Relaxed structures from a DFT study of a Si dangling bond (backed by three Si) near the interface of HfO2/nitrided SiO2 on Si(001)

They can include metastable forms and reference structures, such as a clean host or a free molecule. Learned potentials proposed many of the starting structures, and made any amorphous part.

A periodic cell (H3Hf33N8O122Si124, charge +1), relaxed in HSE06:
290
Lattice="10.8885 0 0 0 10.8885 0 0.129 1.8907 38.3862" pbc="T T T"
O 0.228 6.13 0.003
O 2.221 8.283 0.065
Si 6.551 1.302 0.283
Si 1.636 2.285 0.266
Si 7.035 7.47 0.349
Si 9.147 9.778 0.342
Si 9.95 5.011 0.351
Si 3.853 4.454 0.514
Si 1.21 7.189 0.799
Si 4.727 10.661 0.802
Si 2.687 0.556 1.538
Si 5.551 3.163 1.501
Si 0.038 3.298 1.657
Si 8.238 5.961 1.669
Si 5.471 8.65 1.711
Si 8.113 0.424 1.785
Si 10.746 8.744 1.786
Si 2.711 5.872 1.974
Si 6.871 4.532 2.946
Si 4.182 1.827 2.964
Si 9.558 1.874 2.979
Si 1.378 10.074 2.991
Si 4.121 7.321 3.118
Si 9.484 7.31 3.146
Si 1.338 4.495 3.217
Si 6.823 9.95 3.181
Si 0.039 0.535 4.373
Si 5.446 0.47 4.432
Si 2.779 3.137 4.441
Si 8.202 3.212 4.37
Si 5.53 5.915 4.372
Si 2.726 8.706 4.399
Si 10.878 5.934 4.475
Si 8.169 8.619 4.532
Si 6.831 1.855 5.738
Si 4.145 4.56 5.729
Si 1.394 1.821 5.805
Si 9.518 4.564 5.801
Si 1.384 7.318 5.762
Si 6.816 7.256 5.84
Si 4.075 10.03 5.802
Si 9.572 10.041 5.753
Si 8.19 0.497 7.096
Si 0.028 3.218 7.138
Si 5.481 3.208 7.111
Si 2.766 5.931 7.08
Si 5.445 8.655 7.147
Si 10.904 8.667 7.117
Si 2.733 0.477 7.184
Si 8.19 5.919 7.186
Si 9.531 1.84 8.473
Si 4.112 1.872 8.498
Si 1.411 4.594 8.472
Si 6.808 4.563 8.497
Si 4.103 7.27 8.484
Si 9.588 7.291 8.51
Si 1.356 9.994 8.499
Si 6.842 10.031 8.48
Si 5.484 0.517 9.847
Si 8.19 3.228 9.823
Si 2.7 8.598 9.812
Si 8.194 8.645 9.832
Si 10.887 11.371 9.827
Si 2.758 3.252 9.856
Si 0.093 5.945 9.879
Si 5.453 5.912 9.858
Si 1.341 1.889 11.147
Si 4.06 9.984 11.085
Si 6.811 1.946 11.214
Si 9.586 4.557 11.17
Si 6.853 7.252 11.182
Si 9.574 9.976 11.193
Si 4.081 4.618 11.279
Si 1.472 7.255 11.313
Si 5.362 8.57 12.418
Si 2.705 11.374 12.397
Si 8.211 11.423 12.429
Si 8.27 5.912 12.544
Si 10.919 3.234 12.581
Si 5.452 3.315 12.648
Si 0.067 8.622 12.586
Si 2.833 5.943 12.806
Si 6.706 10.071 13.526
Si 3.973 1.864 13.786
Si 1.433 10.035 13.85
Si 9.539 1.798 13.874
Si 6.874 4.694 14.023
Si 9.64 7.246 13.968
Si 1.36 4.558 14.086
Si 4.308 7.319 14.175
Si 7.83 8.481 14.689
Si 5.195 11.165 14.921
Si 8.36 3.33 15.191
Si 3.028 8.996 15.218
Si 0.203 11.506 15.193
Si 2.415 2.823 15.275
Si 6.482 6.705 15.316
Si 10.592 5.587 15.478
O 9.503 4.403 15.552
O 4.157 10.114 15.604
O 1.274 1.724 15.757
H 7.998 9.13 15.994
O 5.961 1.038 16.097
O 10.351 10.702 16.403
H 3.112 3.312 16.483
O 7.839 2.738 16.613
O 2.271 8.584 16.597
O 7.243 6.731 16.848
O 10.785 5.85 17.084
Si 6.99 1.504 17.219
O 7.971 11.155 17.532
Si 9.385 10.38 17.653
O 2.264 6.286 17.791
O 4.442 7.805 17.806
O 9.213 8.747 17.782
Si 2.813 7.791 17.917
Si 7.946 7.725 17.985
O 6.058 2.005 18.432
Si 0.867 5.688 18.383
O 6.787 8.748 18.437
O 4.21 3.936 18.842
O 1.414 4.166 18.755
Si 5.403 8.215 19.048
O 10.068 11.028 18.973
Si 5.634 3.289 19.296
O 8.265 6.723 19.258
N 2.383 8.345 19.428
Si 2.795 4.223 19.629
N 6.885 4.328 19.586
O 0.255 6.392 19.716
O 2.724 11.08 19.834
O 5.716 6.878 19.918
O 4.813 9.409 19.943
Si 7.018 5.923 20.051
Si 3.215 9.58 20.207
O 8.387 1.906 20.311
Si 9.577 11.754 20.321
O 2.792 5.54 20.528
O 2.833 2.911 20.667
O 0.074 1.682 20.902
O 5.463 2.684 20.904
O 9.782 4.22 21.108
Hf 1.805 7.277 21.176
Hf 7.742 3.538 21.441
O 9.407 10.581 21.402
Hf 9.748 6.33 21.505
O 10.775 8.251 21.591
Hf 1.93 11.513 21.574
Si 4.065 2.769 21.724
N 7.586 5.706 21.654
N 2.681 9.435 21.84
Si 10.599 3.023 21.877
O 8.343 8.208 21.965
Si 9.591 9.197 22.171
O 0.654 5.883 22.294
O 3.587 1.407 22.479
O 1.066 3.325 22.631
O 9.328 2.496 22.738
O 4.074 3.979 22.797
O 2.982 6.749 22.844
O 5.481 8.162 23.035
Hf 7.118 7.145 23.244
O 7.014 3.412 23.394
Hf 2.145 4.95 23.411
O 1.369 11.308 23.499
O 9.223 6.328 23.646
Hf 3.647 8.531 23.654
O 9.707 9.6 23.742
O 1.456 8.373 24.303
Hf 5.346 4.129 24.535
Hf 3.069 1.274 24.58
O 4.939 2.119 24.624
Hf 8.37 2.31 24.552
O 6.381 5.884 24.756
O 7.112 11.576 24.76
Hf 0.575 9.999 24.94
O 1.083 5.653 24.979
O 3.584 10.279 25.024
O 2.04 3.01 25.064
O 3.604 4.907 25.137
O 7.508 8.293 25.05
O 9.821 11.838 25.086
O 9.912 3.659 25.196
Hf 9.941 5.651 25.34
Hf 8.32 10.097 25.333
O 3.744 7.645 25.481
Hf 0.328 2.289 25.986
Hf 1.95 7.242 25.991
O 1.5 11.505 26.008
O 9.955 9.479 26.278
Hf 5.79 1.42 26.465
O 7.728 2.56 26.458
Hf 6.914 6.862 26.534
O 5.338 3.598 26.613
O 8.491 5.749 26.624
O 3.661 1.619 26.693
O 1.447 9.079 26.749
Hf 3.219 3.766 26.832
O 10.873 6.716 27.039
Hf 3.068 10.407 27.188
O 5.579 8.187 27.327
O 7.713 10.883 27.268
O 5.105 10.637 27.524
O 1.405 3.232 27.604
O 2.63 5.957 27.632
O 10.231 1.802 27.657
O 5.849 5.771 27.933
O 8.103 8.222 27.991
Hf 10.09 8.51 27.989
Hf 8.297 1.781 28.286
O 6.223 1.946 28.422
Hf 6.567 9.554 28.513
Hf 4.396 7.175 28.622
O 3.099 8.809 28.642
O 1.928 11.239 28.673
O 3.881 3.818 28.841
Hf 5.926 3.907 28.778
Hf 0.915 5.773 28.85
Hf 0.74 1.975 29.21
O 7.923 3.618 29.294
O 0.568 7.698 29.343
O 10.324 10.042 29.274
O 10.686 4.157 29.493
O 5.633 8.308 29.825
Hf 1.542 9.599 29.931
O 9.555 1.747 30.032
O 7.342 10.536 30.225
O 2.058 5.677 30.361
O 4.616 6.077 30.352
O 1.955 2.898 30.629
Hf 9.262 3.789 30.815
Hf 3.418 4.382 30.79
O 5.553 3.604 30.883
O 0.868 11.606 30.953
O 8.793 5.666 31.151
O 3.004 9.807 31.193
Hf 9.76 10.919 31.236
O 0.178 9.245 31.64
Hf 5.473 7.494 31.717
Si 6.694 10.696 31.802
Si 6.079 2.689 32.145
N 5.557 11.988 32.051
O 7.774 2.767 32.308
N 5.716 9.417 32.339
Hf 1.165 2.235 32.422
O 10.96 4.066 32.369
Si 8.454 6.43 32.541
O 0.517 6.649 32.63
O 9.123 7.92 32.615
Hf 4.021 10.503 32.637
N 8.152 10.973 32.622
O 6.881 6.537 32.668
Si 10.729 8.127 32.743
N 10.178 12.469 32.737
O 3.121 3.908 32.815
O 3.995 7.043 32.915
Si 8.599 12.446 33.294
Si 10.834 5.327 33.378
O 5.612 3.467 33.496
O 2.635 12.086 33.531
O 9.248 5.574 33.689
Si 4.183 3.93 34.06
O 3.001 9.54 34.059
O 0.384 8.676 34.158
Si 3.992 6.856 34.501
O 0.677 5.032 34.8
O 4.305 5.316 34.848
Si 1.868 8.681 34.789
O 8.242 1.85 34.881
O 1.075 2.509 34.932
Si 2.561 1.8 35.046
O 2.515 7.22 35.066
O 3.709 2.894 35.222
O 5.151 7.75 35.244
Si 0.42 3.776 35.776
O 9.72 3.673 35.989
O 1.625 9.359 36.232
Si 8.66 2.492 36.309
O 2.684 11.752 36.331
Si 5.148 8.366 36.723
O 4.289 9.742 36.757
Si 2.765 10.25 36.904
O 7.361 3.06 37.153
O 1.163 3.765 37.198
O 6.597 8.729 37.342
O 9.531 12.386 37.279
H 9.569 6.374 37.448
O 4.487 7.256 37.677
O 2.925 5.255 38.307
O 8.245 10.484 38.306

A periodic cell (H7Hf66N16O244Si248, charge +1), relaxed in HSE06:
581
Lattice="10.8885 10.8885 0 -10.8885 10.8885 0 0.129 1.8907 38.3862" pbc="T T T"
O 0.244 6.125 0.008
O 0.221 17.013 0.024
O 2.206 19.159 0.049
O 2.234 8.267 0.07
Si 1.679 2.235 0.271
Si -3.862 7.474 0.339
Si 7.053 7.455 0.34
Si -1.74 9.772 0.334
Si 9.162 9.768 0.334
Si -4.361 12.137 0.3
Si 6.566 12.183 0.287
Si 1.648 13.166 0.271
Si -0.915 4.998 0.36
Si -6.176 10.556 0.438
Si -0.937 15.887 0.365
Si 3.861 4.429 0.528
Si 3.857 15.341 0.514
Si 1.223 7.176 0.817
Si 4.746 10.637 0.811
Si 1.212 18.071 0.811
Si -8.069 11.457 1.536
Si -5.342 14.017 1.524
Si 5.555 14.045 1.508
Si 0.069 3.279 1.65
Si 2.714 11.446 1.558
Si -2.641 5.963 1.651
Si 5.479 8.625 1.704
Si -5.397 8.694 1.662
Si 0.043 14.173 1.667
Si -2.65 16.839 1.681
Si -0.137 8.742 1.778
Si -2.763 11.307 1.781
Si 8.139 11.314 1.778
Si -0.121 19.65 1.792
Si 2.722 5.857 1.984
Si 2.734 16.773 1.977
Si -4.009 4.544 2.934
Si -4.033 15.417 2.945
Si -1.316 1.884 2.976
Si -9.469 10.114 2.95
Si 1.374 10.077 2.987
Si 4.175 12.742 2.982
Si -6.762 12.771 3.005
Si -1.334 12.757 2.98
Si -1.423 7.331 3.141
Si 4.12 7.318 3.123
Si -6.739 7.358 3.083
Si -1.408 18.221 3.138
Si 1.33 4.504 3.23
Si -4.081 9.953 3.158
Si 6.814 9.971 3.163
Si 1.341 15.403 3.211
Si 0.065 0.542 4.358
Si -2.684 3.221 4.363
Si -5.355 5.936 4.355
Si 5.533 5.919 4.383
Si -8.154 8.722 4.374
Si 2.725 8.714 4.396
Si -5.458 11.384 4.406
Si 0.041 11.429 4.377
Si 5.441 11.378 4.432
Si -2.69 14.106 4.368
Si 2.776 14.052 4.447
Si 2.783 3.176 4.467
Si -0.026 5.957 4.467
Si -2.732 8.649 4.526
Si 8.165 8.637 4.526
Si -0.016 16.844 4.467
Si 9.581 10.058 5.737
Si -4.066 12.747 5.728
Si 6.836 12.755 5.734
Si 4.153 15.472 5.722
Si 1.393 18.225 5.744
Si 1.396 1.842 5.806
Si -1.371 4.576 5.796
Si 4.138 4.59 5.752
Si -4.067 7.268 5.832
Si 1.381 7.328 5.76
Si 6.819 7.27 5.837
Si -6.808 10.045 5.785
Si -1.317 10.047 5.754
Si 4.076 10.04 5.797
Si 1.398 12.72 5.802
Si -1.369 15.463 5.79
Si 0.026 3.227 7.139
Si 2.767 5.958 7.094
Si -5.443 8.668 7.137
Si 0.018 8.678 7.119
Si 5.448 8.668 7.148
Si -2.7 11.399 7.093
Si 8.198 11.397 7.092
Si -5.407 14.106 7.11
Si 0.029 14.117 7.134
Si 5.482 14.111 7.106
Si 2.768 16.838 7.073
Si 0.02 19.565 7.106
Si -2.698 5.929 7.183
Si -8.152 11.376 7.176
Si 2.737 11.377 7.183
Si -2.693 16.818 7.183
Si -1.359 1.857 8.474
Si -4.081 4.575 8.495
Si 1.408 4.608 8.469
Si -6.786 7.288 8.478
Si -1.301 7.301 8.508
Si 4.101 7.295 8.492
Si -9.531 10.008 8.491
Si -4.048 10.041 8.475
Si 1.358 10.008 8.498
Si 6.846 10.045 8.476
Si -1.358 12.743 8.469
Si -6.778 12.771 8.494
Si 4.114 12.775 8.494
Si -4.08 15.462 8.492
Si 1.413 15.496 8.462
Si -1.297 18.192 8.503
Si -2.702 3.24 9.827
Si 2.704 8.622 9.823
Si -2.694 8.657 9.83
Si 8.198 8.657 9.829
Si -5.406 11.416 9.845
Si -0.002 11.385 9.827
Si 5.486 11.419 9.847
Si 10.887 11.382 9.826
Si -2.698 14.13 9.824
Si 2.702 19.503 9.812
Si 2.756 3.263 9.854
Si 5.454 5.926 9.857
Si 0.092 5.955 9.882
Si 2.757 14.154 9.853
Si 0.095 16.843 9.877
Si 5.452 16.814 9.856
Si 1.341 1.901 11.144
Si -6.828 9.999 11.085
Si 4.064 10.005 11.092
Si 1.342 12.791 11.144
Si -1.305 4.569 11.169
Si -4.036 7.265 11.178
Si -1.316 9.988 11.194
Si -4.079 12.845 11.213
Si 6.809 12.846 11.217
Si -1.302 15.459 11.166
Si -4.034 18.154 11.178
Si -1.314 20.877 11.194
Si 4.08 4.63 11.275
Si 1.471 7.267 11.311
Si 4.08 15.519 11.275
Si 1.472 18.155 11.307
Si -5.523 8.585 12.416
Si 5.368 8.586 12.417
Si -8.184 11.387 12.4
Si -2.68 11.436 12.432
Si 2.706 11.392 12.404
Si 8.209 11.435 12.433
Si -2.621 5.923 12.545
Si -2.619 16.811 12.544
Si 0.029 3.246 12.579
Si 0.068 8.633 12.589
Si 0.03 14.136 12.579
Si -5.44 14.215 12.649
Si 0.069 19.519 12.588
Si 5.448 14.217 12.652
Si 2.833 5.952 12.807
Si 2.832 16.84 12.806
Si -4.182 10.083 13.531
Si 6.708 10.083 13.533
Si 1.433 10.046 13.85
Si -6.911 12.763 13.787
Si 3.977 12.767 13.793
Si 1.433 20.932 13.849
Si -1.346 12.7 13.871
Si 9.542 12.699 13.872
Si -1.247 7.255 13.968
Si -4.017 15.59 14.024
Si 6.871 15.591 14.027
Si -1.246 18.143 13.968
Si 1.36 4.566 14.082
Si 1.36 15.455 14.083
Si -6.579 7.326 14.168
Si 4.31 7.325 14.168
Si -3.057 8.492 14.693
Si -3.056 19.38 14.694
Si -5.697 11.17 14.927
Si 5.192 11.17 14.928
Si -2.525 3.341 15.191
Si -7.86 9.002 15.217
Si 3.028 9.003 15.216
Si -10.683 11.517 15.193
Si 0.206 11.518 15.193
Si -2.525 14.23 15.191
Si -4.406 6.714 15.318
Si -8.472 13.721 15.275
Si 2.415 13.724 15.279
Si -4.406 17.602 15.318
Si -0.295 5.593 15.479
Si -0.295 16.482 15.48
O -1.384 4.41 15.576
O -6.739 10.124 15.613
O 4.15 10.124 15.613
O -1.384 15.3 15.576
O -9.611 12.622 15.762
O 1.277 12.624 15.764
H -2.881 9.138 15.998
H 8.008 9.136 16
O -4.932 11.925 16.11
O 5.958 11.922 16.111
O -0.533 10.716 16.408
O -0.533 21.604 16.408
H -7.78 14.214 16.485
H 3.105 14.218 16.49
O 2.276 8.581 16.598
O -3.053 13.632 16.61
O 7.835 13.631 16.611
O 2.277 19.469 16.599
O -3.648 6.741 16.857
O -3.648 17.629 16.856
O -0.091 5.865 17.084
O -0.091 16.754 17.085
Si -3.897 12.398 17.22
Si 6.992 12.398 17.221
O -2.912 11.166 17.541
O 7.977 11.166 17.544
Si -1.499 10.388 17.653
Si 9.389 10.387 17.654
O 2.278 6.287 17.805
O -6.438 7.815 17.812
O 4.45 7.815 17.812
O -1.669 8.755 17.787
O 2.278 17.175 17.806
O -1.669 19.642 17.787
Si 2.822 7.796 17.918
Si 2.822 18.684 17.919
Si -2.938 7.735 17.986
Si -2.938 18.622 17.986
Si 0.873 5.694 18.384
O -4.093 8.759 18.448
O 6.795 8.758 18.447
O -4.825 12.901 18.436
O 6.062 12.902 18.436
Si 0.873 16.583 18.385
O 1.415 4.171 18.762
O -6.676 14.833 18.846
O 4.211 14.834 18.847
O 1.414 15.06 18.765
O -0.816 11.027 18.979
O 10.074 11.025 18.98
Si -5.478 8.226 19.053
Si 5.41 8.225 19.053
O -2.617 6.731 19.262
Si -5.252 14.186 19.295
Si 5.636 14.186 19.296
O -2.617 17.619 19.262
N 2.391 8.349 19.431
N 2.391 19.238 19.432
Si 2.798 4.229 19.634
Si 2.797 15.117 19.636
N -4.002 15.225 19.587
N 6.886 15.226 19.586
O 0.261 6.4 19.718
O 0.261 17.29 19.719
O -8.162 11.084 19.84
O 2.727 11.084 19.84
O -5.168 6.888 19.924
O 5.72 6.887 19.923
O 4.819 9.418 19.95
O -6.069 9.418 19.95
Si -3.866 5.932 20.052
Si -3.866 16.82 20.052
Si -7.668 9.585 20.213
Si 3.22 9.585 20.212
Si -1.307 11.758 20.323
Si 9.58 11.758 20.322
O -2.496 12.799 20.311
O 8.392 12.8 20.308
O 2.794 5.541 20.54
O 2.793 16.43 20.542
O -8.051 13.803 20.669
O 2.837 13.802 20.671
O 0.078 1.687 20.901
O 0.08 12.576 20.902
O -5.42 13.58 20.905
O 5.468 13.58 20.905
O -1.102 4.227 21.101
O -1.102 15.116 21.103
Hf 1.81 7.283 21.179
Hf 1.809 18.173 21.18
O -1.476 10.591 21.413
O 9.407 10.592 21.413
Hf -3.144 14.433 21.437
Hf 7.744 14.433 21.436
Hf -1.136 6.337 21.5
Hf -1.137 17.226 21.5
O -0.111 8.259 21.593
Hf -8.955 11.519 21.578
Hf 1.934 11.518 21.579
O -0.112 19.149 21.592
N -3.297 5.713 21.654
Si -6.818 13.662 21.726
Si 4.071 13.661 21.728
N -3.297 16.601 21.654
N -8.202 9.439 21.846
N 2.686 9.439 21.846
Si -0.286 3.03 21.87
Si -0.285 13.919 21.872
O -2.544 8.217 21.966
O -2.545 19.104 21.965
Si -1.294 9.204 22.176
Si -1.297 20.093 22.175
O 0.655 5.889 22.295
O 0.655 16.779 22.296
O -7.297 12.299 22.481
O 3.592 12.299 22.482
O 1.067 3.33 22.63
O 1.068 14.221 22.63
O -1.556 13.393 22.733
O 9.331 13.393 22.73
O 2.986 6.753 22.848
O -6.81 14.871 22.799
O 4.079 14.871 22.8
O 2.986 17.643 22.848
O -5.405 8.164 23.042
O 5.484 8.165 23.04
Hf -3.765 7.149 23.245
Hf -3.766 18.037 23.246
Hf 2.152 4.953 23.408
O -3.873 14.303 23.388
O 7.013 14.303 23.386
Hf 2.152 15.843 23.408
O -9.516 11.308 23.503
O 1.374 11.309 23.505
O -1.662 6.336 23.646
O -1.663 17.225 23.647
Hf -7.239 8.534 23.663
Hf 3.65 8.533 23.662
O -1.178 9.599 23.748
O -1.181 20.487 23.748
O 1.462 8.374 24.309
O 1.461 19.263 24.309
Hf -2.519 13.197 24.541
Hf 8.368 13.196 24.538
Hf -5.536 15.019 24.541
Hf 5.353 15.019 24.543
Hf -7.811 12.162 24.583
Hf 3.076 12.162 24.585
O -5.943 13.008 24.625
O 4.944 13.009 24.627
O -4.501 5.888 24.757
O -3.773 11.576 24.76
O 7.113 11.575 24.758
O -4.503 16.776 24.758
Hf 0.577 9.997 24.945
Hf 0.574 20.887 24.944
O 1.088 5.655 24.976
O -7.293 10.279 25.029
O 3.594 10.279 25.031
O 1.086 16.544 24.975
O 3.611 4.915 25.136
O -3.379 8.299 25.053
O -1.066 11.838 25.081
O 9.822 11.838 25.078
O -8.834 13.902 25.054
O 2.052 13.901 25.06
O 3.61 15.803 25.135
O -3.383 19.187 25.055
O -0.976 3.661 25.183
O -0.975 14.549 25.187
Hf -0.944 5.651 25.335
Hf -2.565 10.101 25.343
Hf 8.319 10.1 25.343
Hf -0.946 16.539 25.335
O 3.75 7.647 25.49
O 3.746 18.537 25.494
Hf 0.337 2.295 25.962
Hf 1.955 7.236 26
O -9.384 11.505 26.006
O 1.504 11.504 26.009
Hf 0.336 13.181 25.969
Hf 1.951 18.126 26
O -0.93 9.477 26.284
O -0.933 20.364 26.282
O -3.169 13.475 26.436
O 7.716 13.477 26.431
Hf -3.97 6.868 26.536
Hf -5.102 12.312 26.47
Hf 5.784 12.311 26.471
Hf -3.975 17.755 26.538
O -2.391 5.758 26.623
O -5.55 14.491 26.614
O 5.335 14.491 26.615
O -2.394 16.645 26.622
O -7.224 12.507 26.694
O 3.663 12.505 26.697
O 1.447 9.074 26.754
Hf -7.662 14.67 26.837
Hf 3.224 14.67 26.837
O 1.442 19.963 26.753
O -0.01 6.7 27.041
O -0.013 17.586 27.04
Hf -7.816 10.402 27.191
Hf 3.071 10.403 27.197
O -5.3 8.195 27.337
O 5.584 8.192 27.344
O -3.179 10.898 27.274
O 7.706 10.899 27.274
O -5.783 10.642 27.545
O 5.106 10.641 27.548
O 1.405 3.244 27.59
O 2.625 5.944 27.633
O -0.648 12.699 27.634
O 10.239 12.701 27.626
O 1.404 14.134 27.597
O 2.623 16.831 27.632
O -5.032 16.662 27.94
O 5.856 16.663 27.929
O -2.785 8.227 27.995
Hf -0.794 8.493 27.99
O -2.787 19.114 27.993
Hf -0.795 19.379 27.987
Hf -2.588 12.711 28.26
Hf 8.3 12.715 28.254
O -4.662 12.847 28.419
O 6.226 12.849 28.418
Hf -4.314 9.561 28.53
Hf 6.574 9.558 28.532
Hf 4.401 7.176 28.637
O 3.097 8.8 28.646
Hf 4.401 18.065 28.625
O 3.096 19.687 28.638
O -8.96 11.23 28.668
O 1.928 11.23 28.675
O -6.999 14.716 28.839
O 3.888 14.713 28.839
Hf -4.948 14.804 28.803
Hf 5.937 14.807 28.798
Hf 0.903 5.74 28.855
Hf 0.901 16.624 28.856
Hf -10.154 12.863 29.189
Hf 0.735 12.865 29.2
O 0.563 7.675 29.347
O -0.564 10.023 29.27
O -2.96 14.489 29.339
O 7.927 14.496 29.334
O 0.562 18.561 29.345
O -0.564 20.91 29.263
O -0.181 4.09 29.525
O -0.179 14.973 29.533
O -5.259 8.312 29.833
O 5.632 8.309 29.842
Hf 1.533 9.593 29.934
Hf 1.533 20.482 29.929
O -1.353 12.593 29.977
O 9.533 12.596 29.968
O -3.517 10.495 30.272
O 7.376 10.49 30.27
O 4.638 16.951 30.342
O 2.065 5.676 30.351
O 4.635 6.065 30.357
O 2.063 16.561 30.35
O -8.9 13.767 30.605
O 1.994 13.76 30.62
Hf -7.467 15.268 30.791
Hf 3.423 15.269 30.791
Hf -1.585 3.697 30.895
O 0.844 11.612 30.949
O -5.372 14.469 30.89
O 5.518 14.471 30.887
Hf -1.585 14.576 30.905
O 0.842 22.501 30.936
O -2.055 5.596 31.162
O -7.886 9.801 31.183
O 3.001 9.802 31.192
Hf -1.158 10.924 31.207
O -2.063 16.472 31.165
Hf -1.157 21.812 31.197
O 0.166 9.267 31.644
O 0.167 20.155 31.637
Hf -5.39 7.476 31.72
Hf 5.493 7.472 31.735
Si -4.184 10.674 31.843
Si 6.71 10.67 31.84
N -5.339 11.958 32.064
N 5.556 11.956 32.053
Si 6.039 13.556 32.146
Si -4.854 13.558 32.156
O -3.174 13.662 32.316
O 7.718 13.662 32.305
O 0.156 4.124 32.363
N -5.168 9.394 32.369
N 5.725 9.393 32.374
Hf -9.708 13.161 32.388
Hf 1.186 13.151 32.403
O 0.161 15.002 32.365
Si -2.406 6.393 32.527
Si -2.407 17.275 32.527
O -3.981 6.499 32.646
O -1.762 7.898 32.581
Hf -6.88 10.474 32.645
Hf 4.018 10.48 32.643
N 8.174 10.982 32.65
N -0.78 12.634 32.592
N 10.107 12.638 32.577
O 0.55 17.567 32.638
O -1.764 18.78 32.563
O 0.551 6.686 32.653
Si -0.166 8.145 32.746
N -2.719 10.985 32.654
O -3.982 17.384 32.655
Si -0.169 19.026 32.732
O -7.808 14.767 32.812
O 3.093 14.771 32.814
O 4.012 7.003 32.92
O 4.012 17.892 32.894
Si -2.307 12.489 33.285
Si 8.584 12.489 33.27
Si -0.007 5.355 33.396
Si -0.002 16.239 33.392
O -8.297 12.064 33.49
O 2.614 12.069 33.523
O -5.33 14.331 33.503
O 5.571 14.32 33.499
O -1.601 5.572 33.693
O -1.594 16.462 33.694
O 2.959 20.407 34.045
O 2.984 9.526 34.051
Si -6.759 14.784 34.074
Si 4.149 14.795 34.067
O 0.359 8.706 34.163
O 0.347 19.575 34.157
Si 3.973 6.827 34.51
Si 3.987 17.721 34.485
O 0.704 5.045 34.822
Si 1.849 8.676 34.791
O 0.716 15.919 34.814
O 4.287 16.181 34.844
Si 1.838 19.534 34.782
O -2.607 12.778 34.874
O 8.283 12.775 34.863
O -9.861 13.399 34.884
O 1.048 13.379 34.92
O -6.644 16.168 34.863
O 2.49 7.211 35.045
Si -8.396 12.648 35.013
Si 2.53 12.663 35.045
O 2.494 18.071 35.01
O -5.745 7.722 35.227
O -7.235 13.728 35.213
O 3.673 13.763 35.226
O 5.136 7.71 35.254
Si 0.432 3.779 35.785
Si 0.434 14.662 35.785
O -1.157 3.698 36.013
O -1.151 14.587 36.005
O 1.619 9.341 36.237
O 1.605 20.146 36.249
O -8.348 11.666 36.251
O 2.665 11.725 36.323
Si -2.219 13.409 36.327
Si 8.673 13.399 36.312
Si -5.743 8.347 36.707
Si 5.149 8.345 36.73
O -6.644 9.693 36.702
O 4.284 9.72 36.736
Si -8.161 10.2 36.885
Si 2.763 10.228 36.909
O 7.362 13.954 37.144
O 1.199 3.721 37.189
O -3.503 13.984 37.164
O 1.195 14.623 37.196
O -4.3 8.737 37.317
O 6.601 8.727 37.328
O -1.349 12.392 37.272
O 9.53 12.383 37.266
H -6.285 12.101 37.409
H -1.297 6.37 37.453
H -1.318 17.259 37.457
O 4.497 7.248 37.697
O 4.503 18.114 37.661
O 2.915 5.264 38.292
O -2.633 10.476 38.282
O 8.259 10.475 38.296
O 2.916 16.154 38.306
